Relaxed structures: P63/mmc YSF(10-10) on Pm-3m SrTiO3(110)

1 cell of YSF(10-10) on 3 of SrTiO3(110), with [1-210] along [001]; the film is strained by −0.9% and −3.1% in the plane and +2.0% along its normal. The learned potential PET-MAD placed the film on the substrate, for up to three pairs of terminations. DFT then relaxed up to 6 Å on each side of the interface, with the rest of the substrate held and the rest of the film rigid, and the same atoms of each slab alone.

The interface (24 F, 63 O, 24 S, 21 Sr, 21 Ti and 24 Y atoms), relaxed in r2SCAN+rVV10:
177
Lattice="3.902 0 0 0 16.5547 0 0 0 56" pbc="T T F"
O 1.954 4.438 7.415
O 1.954 9.956 7.415
O 1.954 15.475 7.415
O 0.002 2.602 8.321
O 0.002 8.12 8.321
O 0.002 13.638 8.321
Ti 1.952 3.034 8.444
Ti 1.952 8.552 8.444
Ti 1.952 14.07 8.444
Sr 0.001 0.075 8.497
Sr 0.001 5.593 8.497
Sr 0.001 11.111 8.497
O 1.952 1.203 9.734
O 1.952 6.721 9.734
O 1.952 12.239 9.734
O 1.95 3.964 9.994
O 1.95 9.482 9.994
O 1.95 15.001 9.994
Ti 1.953 0.065 11.221
O 0 5.502 11.229
Ti 1.953 5.583 11.221
O 0 11.02 11.229
Ti 1.953 11.102 11.221
O 0 16.538 11.229
Sr 0.001 2.793 11.267
Sr 0.001 8.312 11.267
Sr 0.001 13.83 11.267
O 1.951 1.38 12.614
O 1.951 4.139 12.614
O 1.951 6.898 12.614
O 1.951 9.657 12.614
O 1.951 12.416 12.614
O 1.951 15.175 12.614
Sr 0 0 13.993
O 0 2.759 13.993
Ti 1.951 2.759 13.993
Sr 0 5.518 13.993
O 0 8.277 13.993
Ti 1.951 8.277 13.993
Sr 0 11.037 13.993
O 0 13.796 13.993
Ti 1.951 13.796 13.993
O 1.951 1.38 15.373
O 1.951 4.139 15.373
O 1.951 6.898 15.373
O 1.951 9.657 15.373
O 1.951 12.416 15.373
O 1.951 15.175 15.373
O 0 0 16.753
Ti 1.951 0 16.753
Sr 0 2.759 16.753
O 0 5.518 16.753
Ti 1.951 5.518 16.753
Sr 0 8.277 16.753
O 0 11.037 16.753
Ti 1.951 11.037 16.753
Sr 0 13.796 16.753
O 1.951 1.38 18.132
O 1.951 4.139 18.132
O 1.951 6.898 18.132
O 1.951 9.657 18.132
O 1.951 12.416 18.132
O 1.951 15.175 18.132
Sr 0 0 19.512
O 0 2.759 19.512
Ti 1.951 2.759 19.512
Sr 0 5.518 19.512
O 0 8.277 19.512
Ti 1.951 8.277 19.512
Sr 0 11.037 19.512
O 0 13.796 19.512
Ti 1.951 13.796 19.512
O 1.951 12.351 20.826
O 1.952 1.403 20.915
O 1.951 4.14 20.901
O 1.952 9.59 20.895
O 1.952 15.171 20.857
O 1.952 6.905 20.975
O 0.001 0.002 22.197
Ti 1.946 -0.001 22.232
Sr 3.899 2.788 22.216
Sr 3.9 13.762 22.25
O 0.001 5.503 22.316
Ti 1.945 5.574 22.317
Sr 3.9 8.306 22.295
O 0.002 10.935 22.253
Ti 1.946 11.073 22.261
O 1.953 12.421 23.47
O 1.952 15.111 23.535
O 1.953 4.065 23.636
O 1.951 9.569 23.717
O 1.952 1.177 23.772
O 1.951 6.681 23.887
O 0.002 2.669 24.787
Sr 3.9 16.518 24.814
Ti 1.945 2.801 24.942
O 0.002 13.805 24.92
Ti 1.947 13.871 24.972
Sr 3.898 5.381 25.068
Ti 1.95 8.395 25.106
O 0 8.016 25.153
Sr 3.902 11.031 25.22
F 1.952 12.207 25.918
O 1.954 15.059 26.344
O 1.953 3.775 26.472
O 1.951 9.531 26.49
S 0.003 0.96 27.505
Y 0 14.762 27.822
S 0.001 12.112 28.002
Y 1.954 2.566 28.466
Y 1.952 10.476 28.611
F 1.953 6.587 28.674
F 1.951 14.506 28.852
S 0.003 3.849 29.794
S 0.001 9.151 29.945
Y 0.001 6.513 29.998
F 0 15.228 29.987
S 1.952 1.026 30.962
S 1.952 12.088 31.031
F 1.952 6.152 31.112
Y 1.951 14.809 31.16
Y 0.001 2.409 32.196
F 0 6.867 32.242
Y 0.001 10.723 32.239
F 0 14.574 32.258
Y 1.951 6.577 33.446
F 1.951 14.857 33.449
S 1.951 3.866 33.47
S 1.953 9.288 33.469
S 0.003 1.01 34.596
F 0 6.575 34.619
S 0 12.143 34.595
Y 3.901 14.854 34.623
Y 1.951 2.438 35.812
F 1.951 6.579 35.829
Y 1.952 10.715 35.811
F 1.951 14.852 35.797
S 0 3.866 37.028
Y 0 6.577 37.004
S 0.002 9.288 37.027
F 0 14.857 37.006
S 1.954 1.01 38.153
F 1.951 6.575 38.177
S 1.951 12.143 38.153
Y 1.95 14.854 38.18
Y 0 2.438 39.37
F 0 6.579 39.386
Y 0.001 10.715 39.369
F 0 14.852 39.355
S 1.951 3.866 40.586
Y 1.951 6.577 40.562
S 1.953 9.288 40.585
F 1.951 14.857 40.564
S 0.003 1.01 41.711
F 0 6.575 41.735
S 0 12.143 41.71
Y 3.901 14.854 41.738
Y 1.953 2.376 42.944
F 1.951 6.561 43.026
Y 1.953 10.809 42.953
F 1.952 14.473 42.97
S 0.002 3.943 43.857
F 0.002 15.442 43.975
Y 3.9 6.6 44.118
S 0.003 9.311 44.068
Y 1.951 15.034 45.196
F 1.953 6.969 45.414
S 1.954 12.233 45.358
S 1.954 1.255 45.455
F 0.002 5.664 46.269
Y 3.901 3.09 46.406
Y 0.005 10.56 46.417
F 0.001 14.893 46.357
Y 1.95 6.502 47.601
S 1.958 9.32 47.662
S 1.95 3.836 47.993
F 0 6.722 48.589

The strained slab of P63/mmc YSF(10-10) alone (24 F, 24 S and 24 Y atoms), relaxed in r2SCAN+rVV10:
72
Lattice="3.902 0 0 0 16.5547 0 0 0 35.84" pbc="T T F"
F 1.945 14.698 6.941
S 3.9 1.032 7.517
S 3.9 12.123 7.881
Y 3.896 14.919 7.928
Y 1.949 1.774 9.102
Y 1.949 10.848 9.087
F 1.949 6.528 9.183
F 1.95 15.739 9.244
S 3.9 3.604 10.067
F 3.9 14.471 10.118
S 3.9 9.188 10.163
Y 3.899 6.375 10.327
S 1.949 12.108 11.432
Y 1.948 14.813 11.412
F 1.949 5.978 11.548
S 1.948 0.914 11.652
F 3.899 6.94 12.55
F 3.898 14.842 12.498
Y 3.899 2.489 12.562
Y 3.9 10.61 12.552
S 1.948 3.855 13.799
Y 1.948 6.567 13.775
S 1.95 9.277 13.798
F 1.948 14.846 13.777
S 3.901 1 14.925
F 3.899 6.565 14.948
S 3.899 12.133 14.924
Y 3.898 14.844 14.951
Y 1.948 2.427 16.141
Y 1.949 10.705 16.14
F 1.947 14.842 16.126
F 1.948 6.568 16.157
Y 3.899 6.567 17.333
F 3.898 14.846 17.335
S 3.899 3.855 17.357
S 3.901 9.277 17.356
S 1.95 1 18.482
F 1.948 6.565 18.506
S 1.948 12.133 18.482
Y 1.947 14.844 18.509
Y 3.899 2.427 19.699
F 3.899 6.568 19.715
Y 3.9 10.705 19.698
F 3.898 14.842 19.684
S 1.948 3.855 20.915
Y 1.948 6.567 20.89
S 1.95 9.277 20.914
F 1.948 14.846 20.893
S 3.901 1 22.04
S 3.899 12.133 22.039
F 3.899 6.565 22.064
Y 3.898 14.844 22.067
Y 1.95 2.366 23.273
Y 1.95 10.798 23.282
F 1.948 14.462 23.299
F 1.948 6.551 23.355
S 3.901 3.933 24.186
F 3.901 15.431 24.304
Y 3.897 6.59 24.447
S 3.901 9.301 24.396
Y 1.948 15.023 25.525
F 1.95 6.959 25.743
S 1.951 12.222 25.687
S 1.95 1.245 25.783
F 3.901 5.653 26.598
Y 3.898 3.079 26.735
Y 0.002 10.549 26.746
F 3.9 14.883 26.686
Y 1.947 6.492 27.93
S 1.954 9.31 27.99
S 1.947 3.825 28.322
F 3.899 6.712 28.918
